Relaxed structures from a DFT study of interstitial H in amorphous In-Ga-Zn oxide (In:Ga:Zn = 5:1:6)

They can include metastable forms and reference structures, such as a clean host or a free molecule. Learned potentials proposed many of the starting structures, and made any amorphous part.

A periodic cell (Ga6HIn30O90Zn36, charge +1), relaxed in HSE06:
163
Lattice="12.7649 0 0 0 12.7649 0 0 0 12.7649" pbc="T T T"
Zn 3.143 6.694 0.077
O 2.989 4.38 0.221
Zn 7.209 8.272 0.263
Ga 1.836 12.747 0.349
O 7.323 10.339 0.357
Zn 5.719 4.871 0.461
Zn 10.254 7.778 0.511
O 9.27 12.569 0.489
O 5.622 2.936 0.577
O 8.536 6.828 0.561
Zn 3.655 2.661 0.724
O 5.056 6.649 0.662
Zn 9.012 2.306 0.885
O 12.735 4.786 0.93
O 11.013 1.992 1.145
O 9.558 4.275 1.095
Ga 11.32 3.794 1.519
O 10.042 9.509 1.591
O 5.43 0.031 1.718
O 2.085 6.654 1.708
O 4.063 9.804 1.722
Zn 1.872 4.609 1.819
O 0.52 9.268 1.832
In 0.097 7.097 1.872
O 11.829 12.243 1.885
In 5.955 10.621 1.995
O 2.091 12.228 2.078
Zn 6.252 2.175 2.205
O 6.729 8.52 2.203
O 10.827 6.663 2.31
Ga 5.661 7.054 2.339
O 8.051 1.586 2.406
O 6.723 5.386 2.366
Zn 8.697 12.474 2.432
In 8.849 5.8 2.454
O 3.138 2.455 2.636
In 11.802 10.44 2.815
Zn 8.563 9.16 2.915
In 3.663 0.431 2.976
H 6.377 4.684 2.97
In 2.494 10.287 3.012
In 11.691 1.141 3.114
O 11.715 3.313 3.266
O 7.671 10.971 3.263
Zn 2.795 6.768 3.524
O 2.102 4.908 3.813
O 4.731 6.874 3.832
O 6.126 3.204 3.895
O 8.998 4.173 3.929
O 9.844 0.451 4.046
O 8.724 7.449 3.994
O 4.041 11.361 4.038
O 0.249 7.258 4.066
Zn 8.674 2.044 4.214
O 0.737 10.605 4.18
In 10.87 7.434 4.289
O 2.714 8.591 4.377
O 10.858 9.544 4.379
O 0.316 1.03 4.615
Ga 10.684 3.952 4.643
In 2.868 3.123 4.686
O 3.779 1.201 4.956
Zn 7.421 4.282 5.045
Zn 0.873 8.817 5.03
O 11.395 5.516 5.129
Zn 0.666 5.366 5.154
Zn 7.294 11.066 5.211
In 4.541 8.318 5.339
Zn 0.585 12.082 5.422
In 5.719 1.847 5.478
O 6.505 9.058 5.792
O 6.185 12.558 5.83
O 10.638 2.636 5.891
Zn 9.9 12.565 5.877
O 7.714 2.404 5.968
O 1.263 3.486 5.981
In 4.129 12.025 6.032
Zn 12.575 2.121 6.094
In 8.154 7.748 6.126
O 7.35 5.769 6.259
O 8.906 10.847 6.297
O 4.549 3.39 6.394
O 10.259 7.86 6.403
O 4.183 6.65 6.532
In 10.956 9.888 6.496
O 11.66 11.903 6.452
Zn 5.411 5.191 6.673
O 2.056 11.955 6.721
O 4.111 9.917 6.821
O 0.355 9.162 6.901
Zn 11.254 6.238 6.967
O 0.426 5.826 7.196
In 2.186 9.996 7.735
Zn 10.572 3.309 7.764
O 10.014 5.169 7.833
O 9.429 0.193 7.898
O 4.179 0.512 7.917
In 8.02 1.678 7.911
In 5.921 9.424 7.893
O 12.294 2.543 8.102
In 1.109 3.94 8.071
Zn 8.075 4.924 8.093
Zn 0.393 7.538 8.097
O 7.996 8.895 8.188
Ga 2.318 0.173 8.366
O 6.12 4.647 8.441
Zn 11.439 12.359 8.385
In 4.292 2.76 8.468
In 3.62 6.602 8.496
In 8.582 11.029 8.506
O 10.665 10.448 8.605
O 2.957 4.639 8.664
O 2.179 8.077 8.7
O 2.15 1.964 8.829
O 8.986 3.145 8.927
O 6.433 11.12 8.949
O 6.313 1.809 8.994
O 5.265 7.831 8.981
O 0.377 12.643 9.24
Zn 5.53 0.015 9.269
O 11.638 7.296 9.328
O 2.693 11.297 9.261
Zn 10.218 5.99 9.595
O 8.258 6.287 9.727
Zn 8.174 8.208 10.021
In 6.238 5.868 10.094
In 11.189 9.176 10.13
In 0.256 1.795 10.185
O 0.726 3.854 10.421
O 4.404 3.099 10.531
O 0.432 9.453 10.542
Zn 1.179 11.315 10.451
O 4.258 6.122 10.62
Zn 1.709 8.001 10.618
Zn 9.876 2.873 10.658
O 8.453 11.372 10.683
O 11.051 1.387 10.805
In 2.817 4.447 10.87
Zn 4.76 8.138 10.899
In 6.335 2.678 11.194
O 10.537 4.833 11.159
O 6.615 8.5 11.205
Zn 6.607 10.591 11.183
O 1.609 6.232 11.326
O 9.591 8.712 11.341
O 6.182 0.566 11.367
Zn 8.179 0.296 11.613
O 6.96 4.708 11.679
In 12.526 5.424 11.659
O 8.377 2.236 11.791
O 3.156 8.44 11.824
O 4.868 11.103 11.9
O 11.368 10.933 11.952
O 0.575 0.871 12.176
Zn 8.818 5.222 12.167
O 1.727 11.053 12.326
Ga 4.978 0.003 12.629
In 11.356 0.287 12.632
O 12.107 7.552 12.639
In 0.114 9.675 12.645
In 9.353 10.542 12.557
O 3.388 0.904 12.694
Zn 3.446 10.105 12.687

A periodic cell (Ga6HIn30O90Zn36, charge -1), relaxed in r2SCAN:
163
Lattice="12.7649 0 0 0 12.7649 0 0 0 12.7649" pbc="T T T"
Zn 3.266 6.691 0.111
O 2.991 4.382 0.246
Ga 1.869 0 0.349
Zn 7.164 8.308 0.31
O 7.32 10.374 0.395
O 8.551 6.918 0.546
Zn 10.28 7.826 0.499
O 9.347 12.572 0.473
O 5.659 2.917 0.618
Zn 5.931 4.841 0.673
O 5.155 6.619 0.717
Zn 9.065 2.395 0.839
Zn 3.701 2.694 0.756
O 0.011 4.861 0.923
O 9.616 4.346 1.011
O 11.085 2.052 1.105
Ga 11.358 3.857 1.505
O 10.088 9.561 1.608
O 5.459 0.039 1.725
O 2.149 6.682 1.713
O 4.067 9.78 1.684
Zn 1.893 4.63 1.83
O 12.008 12.284 1.817
In 0.142 7.098 1.859
O 0.568 9.295 1.853
In 5.946 10.628 2.066
O 2.125 12.232 2.074
Zn 6.257 2.03 2.197
O 8.105 1.575 2.261
O 10.859 6.712 2.28
O 6.736 8.564 2.271
In 8.885 5.83 2.39
Ga 5.771 7.01 2.417
Zn 8.786 12.491 2.416
O 6.819 5.426 2.511
O 3.198 2.46 2.673
In 11.815 10.513 2.814
Zn 8.594 9.221 2.929
In 3.697 0.425 2.995
In 2.47 10.253 2.961
In 11.752 1.192 3.076
O 11.726 3.381 3.269
O 7.701 11.019 3.296
Zn 2.812 6.745 3.548
O 2.105 4.886 3.815
O 9.962 0.437 3.89
O 8.937 4.138 3.895
O 4.74 6.843 3.861
O 6.33 2.802 4.008
O 8.759 7.503 3.961
O 4.07 11.293 3.979
Zn 8.525 2.086 4.107
O 0.268 7.258 4.076
O 0.742 10.634 4.214
Zn 7.016 4.617 4.341
In 10.888 7.471 4.278
O 2.7 8.582 4.363
O 10.853 9.591 4.365
O 0.39 1.093 4.61
Ga 10.601 3.952 4.628
In 2.917 3.074 4.733
O 3.836 1.132 4.994
Zn 0.632 5.329 5.125
O 11.356 5.522 5.103
Zn 0.876 8.829 5.05
Zn 7.288 11.078 5.237
In 4.522 8.297 5.359
Zn 0.498 12.126 5.436
In 5.864 1.619 5.658
O 8.053 1.214 5.792
O 6.489 9.065 5.796
Zn 9.715 12.718 5.823
O 10.659 2.694 5.936
O 7.163 5.821 5.915
O 1.292 3.494 6.003
In 3.989 11.929 6.001
O 6.017 12.278 6.033
Zn 12.564 2.152 6.096
In 8.129 7.726 6.066
O 8.887 10.894 6.335
O 4.614 3.316 6.369
O 10.239 7.896 6.392
O 11.549 12.026 6.414
Zn 5.359 5.164 6.538
O 4.072 6.595 6.488
In 10.905 9.972 6.476
H 7.525 3.32 6.732
O 1.976 11.938 6.744
O 4.036 9.861 6.838
Zn 11.186 6.244 6.94
O 0.314 9.144 6.912
O 0.339 5.801 7.18
Zn 7.903 4.693 7.595
O 9.771 5.276 7.711
Zn 10.563 3.42 7.777
In 2.126 9.956 7.792
O 4.146 0.536 7.949
In 8.129 1.752 7.859
In 5.928 9.505 7.873
O 12.269 2.603 8.113
In 1.11 3.971 8.091
Zn 0.365 7.497 8.1
O 9.47 0.194 8.158
O 7.996 8.899 8.235
Ga 2.295 0.166 8.384
O 6.091 4.885 8.383
Zn 11.377 12.437 8.391
In 4.285 2.743 8.469
In 3.71 6.578 8.502
O 10.698 10.428 8.601
In 8.602 11.051 8.553
O 2.99 4.62 8.662
O 2.166 8.002 8.692
O 2.117 1.964 8.845
O 6.345 1.848 8.941
O 9.082 3.17 8.999
O 5.256 7.917 8.968
O 6.43 11.133 9.037
Zn 5.582 0.059 9.21
O 0.351 12.643 9.21
O 2.675 11.288 9.284
O 11.646 7.205 9.374
Zn 10.127 5.935 9.505
In 6.335 5.889 10.143
Zn 8.195 8.292 10.082
In 11.224 9.143 10.114
In 0.272 1.82 10.168
O 8.362 6.372 10.164
O 0.758 3.893 10.408
O 4.427 3.094 10.535
O 0.479 9.445 10.509
Zn 1.131 11.35 10.457
O 4.314 6.14 10.629
Zn 1.756 7.996 10.618
Zn 9.946 2.902 10.693
O 8.469 11.366 10.724
O 11.086 1.39 10.813
In 2.858 4.466 10.891
Zn 4.775 8.179 10.868
O 10.594 4.837 11.104
In 6.369 2.695 11.212
O 6.608 8.55 11.239
Zn 6.607 10.63 11.199
O 6.23 0.584 11.369
O 1.66 6.248 11.356
O 9.641 8.753 11.38
Zn 8.246 0.32 11.591
In 12.534 5.492 11.599
O 6.971 4.688 11.749
O 8.422 2.237 11.771
O 3.19 8.436 11.839
O 11.421 10.948 11.921
O 4.858 11.143 11.873
Zn 8.837 5.4 12.026
O 0.639 0.891 12.138
O 1.754 11.071 12.31
Ga 5.013 0.028 12.622
In 11.408 0.302 12.62
O 12.14 7.6 12.628
In 0.151 9.687 12.642
In 9.375 10.56 12.565
O 3.425 0.938 12.72
Zn 3.47 10.123 12.664

A periodic cell (Ga6HIn30O90Zn36, charge -1), relaxed in HSE06:
163
Lattice="12.7649 0 0 0 12.7649 0 0 0 12.7649" pbc="T T T"
Zn 3.245 6.675 0.121
O 2.967 4.368 0.236
Zn 7.21 8.32 0.298
Ga 1.879 12.741 0.329
O 7.377 10.381 0.394
O 8.583 6.922 0.538
Zn 10.307 7.834 0.492
O 9.359 12.579 0.472
O 5.64 2.917 0.626
Zn 5.935 4.84 0.679
O 5.125 6.596 0.735
Zn 9.071 2.393 0.844
Zn 3.684 2.686 0.763
O 0.011 4.829 0.948
O 9.625 4.346 1.019
O 11.085 2.05 1.142
Ga 11.352 3.849 1.539
O 10.105 9.569 1.586
O 5.434 0.044 1.744
O 2.131 6.663 1.725
O 4.075 9.814 1.707
Zn 1.891 4.618 1.848
O 0.56 9.297 1.835
In 0.144 7.116 1.87
O 11.972 12.296 1.865
In 5.967 10.632 2.001
O 2.128 12.223 2.053
Zn 6.245 2.013 2.198
O 6.733 8.569 2.233
O 8.094 1.58 2.258
O 10.872 6.702 2.286
In 8.898 5.838 2.375
Ga 5.773 7.02 2.407
Zn 8.784 12.502 2.414
O 6.838 5.448 2.497
O 3.169 2.454 2.678
In 11.832 10.505 2.805
Zn 8.593 9.236 2.881
In 3.662 0.425 3.008
In 2.478 10.264 2.976
In 11.727 1.195 3.113
O 11.719 3.383 3.297
O 7.679 11.019 3.278
Zn 2.828 6.746 3.546
O 2.121 4.888 3.841
O 9.931 0.466 3.906
O 8.95 4.147 3.889
O 4.754 6.876 3.86
O 8.765 7.514 3.916
O 6.316 2.806 4.004
O 3.998 11.33 4.015
Zn 8.519 2.092 4.109
O 0.26 7.261 4.07
O 0.745 10.634 4.194
Zn 7.027 4.611 4.313
In 10.888 7.469 4.27
O 2.707 8.584 4.365
O 10.881 9.58 4.353
O 0.365 1.08 4.623
Ga 10.6 3.977 4.648
In 2.916 3.076 4.737
O 3.832 1.158 4.99
Zn 0.873 8.837 5.034
Zn 0.633 5.338 5.145
O 11.346 5.546 5.128
Zn 7.267 11.091 5.225
In 4.511 8.293 5.379
Zn 0.494 12.109 5.439
In 5.856 1.632 5.647
O 8.026 1.238 5.808
O 6.482 9.041 5.813
Zn 9.693 12.73 5.838
O 10.669 2.71 5.939
O 7.16 5.82 5.883
O 1.312 3.483 6.012
In 8.107 7.708 5.979
In 3.976 11.951 6.014
O 5.994 12.3 6.005
Zn 12.571 2.17 6.097
O 8.865 10.906 6.322
O 4.621 3.305 6.393
O 10.186 7.912 6.354
In 10.858 9.976 6.45
O 11.533 12.003 6.398
O 4.083 6.597 6.505
Zn 5.366 5.158 6.553
H 7.529 3.323 6.712
O 4.053 9.868 6.845
O 1.973 11.935 6.751
O 0.35 9.149 6.903
Zn 11.169 6.293 6.974
O 0.348 5.784 7.177
Zn 7.921 4.701 7.562
O 9.781 5.265 7.72
Zn 10.575 3.421 7.779
In 2.15 9.948 7.783
O 4.121 0.523 7.947
In 8.12 1.764 7.866
In 5.945 9.488 7.886
O 9.451 0.191 8.146
O 12.289 2.623 8.128
In 1.124 3.969 8.092
Zn 0.42 7.493 8.053
O 8.002 8.945 8.276
Ga 2.272 0.152 8.391
O 6.132 4.916 8.373
Zn 11.371 12.415 8.366
In 4.266 2.714 8.469
In 3.726 6.575 8.512
O 10.691 10.429 8.573
In 8.595 11.056 8.553
O 2.993 4.62 8.667
O 2.19 8.001 8.703
O 6.335 1.834 8.928
O 2.12 1.95 8.854
O 9.1 3.148 8.997
O 5.253 7.922 8.975
O 6.424 11.133 9.028
Zn 5.581 0.051 9.165
O 11.582 7.233 9.195
O 0.334 12.651 9.211
O 2.635 11.274 9.284
Zn 10.118 5.92 9.517
In 11.218 9.103 10.033
In 6.351 5.851 10.146
Zn 8.191 8.296 10.099
In 0.273 1.815 10.176
O 8.36 6.378 10.197
O 0.785 3.865 10.432
O 4.446 3.107 10.515
O 0.438 9.415 10.515
Zn 1.087 11.329 10.453
O 4.338 6.123 10.617
Zn 1.757 7.991 10.625
Zn 9.94 2.894 10.697
O 8.473 11.376 10.719
O 11.11 1.418 10.862
In 2.874 4.46 10.886
Zn 4.788 8.151 10.879
O 10.626 4.85 11.11
In 6.356 2.684 11.241
Zn 6.62 10.64 11.205
O 1.653 6.229 11.339
O 6.61 8.572 11.252
O 6.231 0.587 11.398
O 9.687 8.776 11.358
Zn 8.241 0.322 11.612
In 12.573 5.41 11.653
O 8.412 2.245 11.777
O 6.973 4.672 11.754
O 3.195 8.417 11.845
O 4.89 11.128 11.948
Zn 8.846 5.396 12.032
O 11.451 10.994 11.954
O 0.646 0.877 12.141
O 1.746 11.045 12.3
In 9.417 10.581 12.537
Ga 5.008 0.034 12.639
O 12.163 7.58 12.639
In 0.126 9.676 12.632
In 11.426 0.319 12.655
O 3.422 0.931 12.705
Zn 3.462 10.104 12.673

A periodic cell (Ga6HIn30O90Zn36, charge -1), relaxed in r2SCAN:
163
Lattice="12.7649 0 0 0 12.7649 0 0 0 12.7649" pbc="T T T"
O 3.045 4.418 0.146
Zn 2.995 6.574 0.154
Zn 7.321 8.407 0.266
Ga 1.86 12.707 0.346
O 7.354 10.437 0.352
O 8.602 6.954 0.486
Zn 10.341 7.826 0.498
O 9.317 12.593 0.507
Zn 3.596 2.651 0.65
O 5.58 2.831 0.558
O 5.081 6.75 0.571
Zn 5.662 4.82 0.687
Zn 9.016 2.427 0.845
O 12.631 4.923 0.797
O 9.559 4.356 0.972
O 11.023 2.058 1.133
Ga 11.328 3.874 1.462
O 10.101 9.549 1.603
O 5.439 0.029 1.732
O 4.099 9.8 1.685
In 0.177 6.896 1.84
O 2.197 6.569 1.882
O 0.606 9.215 1.851
O 11.789 12.312 1.988
Zn 6.235 2.013 2.132
In 5.98 10.642 2.057
O 2.117 12.196 2.083
Zn 2.928 4.632 2.209
O 6.78 8.601 2.199
O 8.092 1.612 2.292
H 4.57 4.742 2.278
In 8.89 5.866 2.341
O 10.873 6.712 2.291
Ga 5.728 7.09 2.289
O 6.827 5.543 2.387
Zn 8.744 12.542 2.456
O 3.091 2.456 2.66
In 11.865 10.438 2.789
Zn 8.625 9.217 2.919
In 3.677 0.427 3.001
In 2.52 10.233 2.982
In 11.592 1.254 3.165
O 11.649 3.419 3.251
O 7.74 11.018 3.294
Zn 2.83 6.814 3.74
O 4.806 7.025 3.816
O 6.317 2.822 3.916
O 8.899 4.238 3.904
O 8.78 7.502 3.945
O 4.143 11.302 4.018
O 9.714 0.633 4.126
O 2.262 4.947 4.096
O 0.312 7.224 4.09
Zn 8.413 2.248 4.185
Zn 6.886 4.693 4.152
O 0.774 10.616 4.188
In 10.927 7.445 4.281
O 10.91 9.558 4.384
O 2.735 8.658 4.472
O 0.293 1.072 4.624
Ga 10.568 4.002 4.633
In 2.828 3.027 4.809
O 3.823 1.131 4.991
Zn 0.864 8.823 5.041
O 11.377 5.528 5.142
Zn 0.653 5.344 5.193
Zn 7.369 11.054 5.243
In 4.613 8.376 5.383
Zn 0.593 12.112 5.393
In 5.784 1.817 5.656
O 7.102 5.722 5.84
O 6.603 9.076 5.846
O 10.626 2.698 5.904
O 6.258 12.519 5.911
Zn 9.904 12.648 5.889
O 1.193 3.431 6.035
In 8.137 7.611 6.004
In 4.191 11.968 6.039
Zn 12.503 2.107 6.136
O 7.701 2.546 6.285
O 4.47 3.378 6.33
O 8.961 10.896 6.332
O 3.994 6.644 6.413
O 10.222 7.853 6.4
O 11.675 11.937 6.432
Zn 5.266 5.214 6.507
In 10.947 9.899 6.496
O 2.079 11.93 6.693
O 0.346 9.129 6.922
O 4.195 9.9 6.916
Zn 11.174 6.213 7.001
Zn 7.878 4.421 7.249
O 0.34 5.774 7.223
O 9.672 5.194 7.585
In 2.196 9.983 7.722
Zn 10.518 3.342 7.758
O 4.207 0.507 7.905
O 9.534 0.171 7.96
In 6.041 9.353 7.998
In 8.074 1.586 8.114
O 12.226 2.542 8.14
In 1.097 3.923 8.105
Zn 0.425 7.483 8.091
O 6.125 4.518 8.215
Ga 2.335 0.165 8.345
O 8.128 8.941 8.337
In 4.316 2.787 8.449
Zn 11.478 12.362 8.383
In 3.732 6.63 8.468
O 2.985 4.654 8.616
O 5.663 7.455 8.622
O 10.762 10.428 8.619
In 8.658 11.019 8.571
O 2.227 8.059 8.67
O 2.15 1.958 8.788
O 9.056 3.127 8.998
O 6.445 11.116 9.014
O 6.295 1.783 9.064
O 0.405 12.636 9.23
O 11.587 7.128 9.258
O 2.705 11.295 9.258
Zn 5.508 12.759 9.31
Zn 10.031 5.808 9.411
In 6.373 5.74 9.867
Zn 8.196 8.235 10.142
In 11.232 9.034 10.068
In 0.254 1.787 10.191
O 8.347 6.326 10.167
O 0.75 3.852 10.369
Zn 1.167 11.297 10.439
O 4.38 3.057 10.514
O 4.362 6.112 10.5
O 0.468 9.409 10.485
Zn 1.83 8.018 10.592
Zn 9.944 2.893 10.715
O 8.508 11.427 10.7
O 11.064 1.358 10.839
In 2.853 4.476 10.821
O 10.546 4.803 11.032
In 6.317 2.692 11.247
O 6.576 8.604 11.21
Zn 6.605 10.646 11.17
O 1.623 6.24 11.272
O 6.223 0.552 11.399
O 9.667 8.786 11.376
In 12.487 5.465 11.531
Zn 4.941 7.702 11.523
Zn 8.22 0.331 11.652
O 6.819 4.728 11.718
O 8.387 2.26 11.771
O 3.156 8.342 11.925
O 4.844 11.135 11.85
Zn 8.727 5.374 12.009
O 11.482 10.979 12.031
O 0.619 0.879 12.191
O 1.773 11.023 12.295
Ga 4.997 0.002 12.635
O 12.168 7.581 12.6
In 0.183 9.617 12.637
Zn 3.503 10.061 12.635
In 9.429 10.596 12.556
In 11.398 0.314 12.694
O 3.394 0.885 12.688

A periodic cell (Ga6HIn30O90Zn36, charge -1), relaxed in HSE06:
163
Lattice="12.7649 0 0 0 12.7649 0 0 0 12.7649" pbc="T T T"
O 3.03 4.403 0.136
Zn 2.995 6.56 0.149
Zn 7.348 8.393 0.255
O 7.42 10.426 0.348
Ga 1.868 12.691 0.334
O 8.634 6.948 0.473
Zn 10.366 7.829 0.492
O 9.33 12.596 0.496
O 5.575 2.828 0.552
O 5.07 6.742 0.572
Zn 3.593 2.643 0.66
Zn 5.662 4.817 0.678
Zn 9.029 2.421 0.836
O 12.64 4.902 0.835
O 9.575 4.349 0.973
O 11.032 2.055 1.165
Ga 11.33 3.866 1.496
O 10.118 9.553 1.584
O 4.096 9.818 1.73
O 5.416 0.038 1.753
In 0.177 6.907 1.844
O 0.587 9.221 1.84
O 2.186 6.561 1.875
In 5.995 10.641 1.962
O 11.747 12.315 2.027
Zn 6.228 1.995 2.127
O 2.123 12.202 2.07
Zn 2.909 4.627 2.209
O 6.764 8.6 2.159
O 8.087 1.61 2.272
H 4.564 4.755 2.296
In 8.9 5.862 2.316
O 10.882 6.695 2.289
Ga 5.721 7.089 2.282
O 6.839 5.556 2.37
Zn 8.748 12.546 2.444
O 3.09 2.461 2.67
In 11.874 10.438 2.784
Zn 8.607 9.232 2.852
In 3.65 0.436 3.024
In 2.527 10.258 3.015
In 11.576 1.252 3.195
O 11.644 3.413 3.276
O 7.709 11.02 3.265
Zn 2.842 6.827 3.717
O 4.814 7.054 3.817
O 6.326 2.808 3.917
O 8.911 4.243 3.893
O 8.784 7.513 3.874
O 9.694 0.646 4.132
Zn 6.892 4.68 4.116
O 2.277 4.958 4.114
O 0.304 7.223 4.079
O 4.058 11.352 4.067
Zn 8.411 2.256 4.158
O 0.775 10.622 4.173
In 10.924 7.442 4.259
O 10.953 9.54 4.381
O 2.733 8.659 4.48
O 0.267 1.054 4.637
Ga 10.569 4.021 4.647
In 2.858 3.056 4.822
O 3.83 1.17 4.996
Zn 0.849 8.831 5.022
Zn 0.656 5.354 5.204
O 11.365 5.552 5.152
Zn 7.348 11.075 5.218
In 4.593 8.371 5.403
Zn 0.579 12.096 5.405
In 5.794 1.822 5.656
O 7.104 5.715 5.802
O 10.642 2.713 5.905
In 8.104 7.588 5.88
O 6.59 9.045 5.855
O 6.228 12.528 5.903
Zn 9.886 12.651 5.895
O 1.228 3.426 6.044
Zn 12.522 2.134 6.13
In 4.168 11.994 6.058
O 7.699 2.546 6.292
O 10.148 7.864 6.348
O 8.933 10.907 6.318
O 4.492 3.37 6.362
O 11.648 11.912 6.421
Zn 5.285 5.211 6.539
O 4.027 6.651 6.452
In 10.892 9.895 6.475
O 2.068 11.929 6.711
O 0.368 9.136 6.912
O 4.202 9.907 6.921
Zn 11.149 6.261 7.012
Zn 7.9 4.437 7.224
O 0.344 5.758 7.215
O 9.691 5.175 7.591
In 2.21 9.976 7.719
Zn 10.541 3.342 7.76
O 4.186 0.497 7.918
O 9.501 0.169 7.968
Zn 0.463 7.477 8.041
In 6.058 9.347 7.999
In 8.077 1.614 8.12
In 1.108 3.926 8.107
O 12.254 2.558 8.15
O 6.179 4.551 8.216
Ga 2.314 0.15 8.361
O 8.123 8.994 8.392
Zn 11.475 12.334 8.363
In 4.287 2.754 8.452
In 3.74 6.632 8.494
O 2.987 4.654 8.621
O 10.748 10.423 8.592
In 8.646 11.034 8.581
O 5.643 7.487 8.684
O 2.237 8.056 8.681
O 2.152 1.944 8.798
O 9.091 3.11 9.006
O 6.424 11.108 9.03
O 6.295 1.781 9.051
O 11.533 7.159 9.102
O 0.387 12.641 9.235
O 2.668 11.277 9.264
Zn 5.519 12.763 9.29
Zn 10.028 5.796 9.417
In 6.385 5.743 9.87
In 11.223 9.003 9.995
In 0.255 1.782 10.198
O 8.351 6.334 10.176
Zn 8.199 8.243 10.165
O 0.777 3.827 10.388
Zn 1.127 11.281 10.443
O 4.391 3.06 10.495
O 4.372 6.092 10.506
O 0.427 9.387 10.495
Zn 1.815 8.011 10.601
Zn 9.946 2.89 10.727
O 8.51 11.434 10.699
In 2.868 4.467 10.817
O 11.09 1.386 10.884
O 10.583 4.814 11.034
In 6.31 2.687 11.249
O 6.578 8.601 11.231
Zn 6.613 10.639 11.176
O 1.616 6.22 11.257
O 6.205 0.551 11.402
O 9.716 8.802 11.36
Zn 4.939 7.696 11.518
In 12.527 5.388 11.582
Zn 8.208 0.328 11.665
O 6.825 4.715 11.701
O 8.375 2.259 11.767
O 3.156 8.334 11.922
Zn 8.732 5.371 12.002
O 4.901 11.099 11.997
O 11.51 11.017 12.064
O 0.626 0.865 12.193
O 1.765 11.003 12.294
In 9.469 10.611 12.53
O 12.194 7.561 12.615
In 0.158 9.61 12.635
Ga 4.992 0.019 12.653
In 11.414 0.329 12.723
O 3.389 0.883 12.671
Zn 3.481 10.04 12.673

A periodic cell (Ga6HIn30O90Zn36, charge -1), relaxed in r2SCAN:
163
Lattice="12.7649 0 0 0 12.7649 0 0 0 12.7649" pbc="T T T"
O 3.41 0.983 0.05
Zn 3.378 6.821 0.062
Zn 6.878 8.137 0.143
Ga 1.852 0.024 0.336
O 2.992 4.468 0.278
O 7.148 10.136 0.427
Zn 10.191 7.805 0.526
O 9.344 12.469 0.471
O 8.416 6.953 0.581
Zn 5.895 5.032 0.668
Zn 9.079 2.476 0.753
Zn 3.684 2.789 0.832
O 5.609 3.112 0.807
O 5.318 6.945 0.82
O 12.758 4.921 0.895
O 9.605 4.406 1
O 11.074 2.082 1.062
O 4.003 10.162 1.392
Ga 11.353 3.89 1.474
O 2.177 6.829 1.622
O 9.982 9.53 1.624
Zn 1.889 4.737 1.816
In 0.115 7.102 1.784
O 0.529 9.343 1.776
O 5.338 0.045 1.882
O 11.755 12.325 1.927
Zn 6.315 1.907 2.11
O 2.03 12.307 2.106
O 8.201 1.594 2.155
O 10.819 6.719 2.249
In 5.902 10.71 2.163
In 8.839 5.823 2.421
Zn 8.804 12.531 2.41
O 6.758 5.51 2.589
Ga 5.788 7.102 2.604
O 3.112 2.535 2.722
In 2.383 10.295 2.757
In 11.737 10.476 2.773
O 6.409 8.795 2.941
In 3.585 0.52 3.02
Zn 8.505 9.228 2.989
In 11.61 1.247 3.14
O 11.648 3.401 3.245
O 7.77 11.098 3.274
Zn 2.659 6.895 3.535
O 2.021 5.02 3.767
O 8.883 4.186 3.943
O 6.52 2.527 3.991
O 4.595 7.012 3.97
O 0.249 7.336 3.975
O 8.725 7.477 3.96
O 4.295 11.024 4.022
O 9.745 0.617 4.135
Zn 8.476 2.162 4.061
O 0.696 10.688 4.111
O 2.657 8.745 4.223
Zn 6.831 4.516 4.33
In 10.874 7.464 4.254
H 4.617 5.552 4.446
O 10.82 9.581 4.366
O 0.298 1.067 4.594
Ga 10.565 3.973 4.643
In 3.099 3.274 4.738
O 4.814 4.619 4.746
In 4.71 8.992 4.765
O 3.867 1.075 4.973
Zn 0.833 8.909 4.953
Zn 0.632 5.305 5.128
O 11.39 5.526 5.064
Zn 7.393 11.036 5.228
Zn 0.513 12.118 5.405
In 5.862 1.691 5.765
O 6.596 9.088 5.793
O 10.742 2.672 5.894
O 1.415 3.515 5.997
In 4.161 11.964 6.045
O 6.237 12.396 5.978
Zn 9.87 12.702 5.962
Zn 12.678 2.206 6.069
O 7.193 5.66 6.055
In 8.126 7.569 6.1
O 8.957 10.883 6.34
O 10.253 7.826 6.376
In 10.921 9.897 6.491
O 11.629 11.938 6.485
O 7.672 2.46 6.561
O 4.518 3.016 6.711
Zn 5.358 4.863 6.712
O 4.121 9.846 6.75
O 2.036 11.903 6.658
O 0.297 9.125 6.841
Zn 11.197 6.167 6.934
O 0.375 5.785 7.157
Zn 7.995 4.342 7.435
In 3.54 6.542 7.618
In 2.17 9.917 7.634
O 9.818 5.116 7.655
Zn 10.576 3.223 7.756
In 5.913 9.205 7.84
O 9.439 0.122 8.04
O 4.159 0.332 7.978
O 12.375 2.586 8.09
In 1.209 3.973 8.113
Zn 0.335 7.498 8.062
O 8.013 8.729 8.176
Ga 2.266 0.086 8.336
In 7.944 1.511 8.398
O 6.249 4.357 8.431
O 2.204 7.972 8.522
In 8.545 10.925 8.514
Zn 11.372 12.34 8.456
O 10.652 10.37 8.638
In 4.331 2.53 8.712
O 3.029 4.734 8.745
O 5.213 7.458 8.738
O 2.19 1.867 8.92
O 6.399 10.911 8.917
O 9.113 3.065 8.992
O 2.664 11.178 9.219
O 0.374 12.613 9.19
O 11.604 7.139 9.326
Zn 10.046 5.838 9.435
Zn 5.213 12.353 9.437
O 6.221 1.376 9.502
In 6.252 5.625 10.025
Zn 8.134 8.163 10.048
O 8.287 6.261 10.14
In 11.181 9.044 10.133
In 0.311 1.806 10.173
O 0.782 3.889 10.415
Zn 1.839 7.98 10.446
O 0.463 9.385 10.448
Zn 1.116 11.275 10.381
Zn 4.711 7.957 10.559
O 11.103 1.323 10.748
Zn 10.051 2.929 10.688
O 4.434 3.107 10.692
O 8.377 11.388 10.716
In 2.9 4.59 10.906
O 6.487 8.592 11.037
O 10.587 4.845 11.088
O 4.495 6.055 11.078
Zn 6.597 10.566 11.179
O 1.639 6.324 11.33
O 9.548 8.715 11.35
O 4.848 11.507 11.399
In 6.348 2.664 11.478
In 12.531 5.523 11.533
O 3.266 8.524 11.649
Zn 8.283 0.332 11.652
O 8.514 2.273 11.687
O 6.97 4.677 11.816
O 11.377 10.898 11.941
Zn 8.799 5.419 12.022
O 0.592 0.911 12.179
O 1.752 11.113 12.246
O 6.512 0.76 12.283
Zn 3.573 10.268 12.285
In 11.371 0.277 12.625
O 12.048 7.619 12.584
In 0.163 9.654 12.556
In 9.278 10.483 12.565
Ga 4.969 0.038 12.747
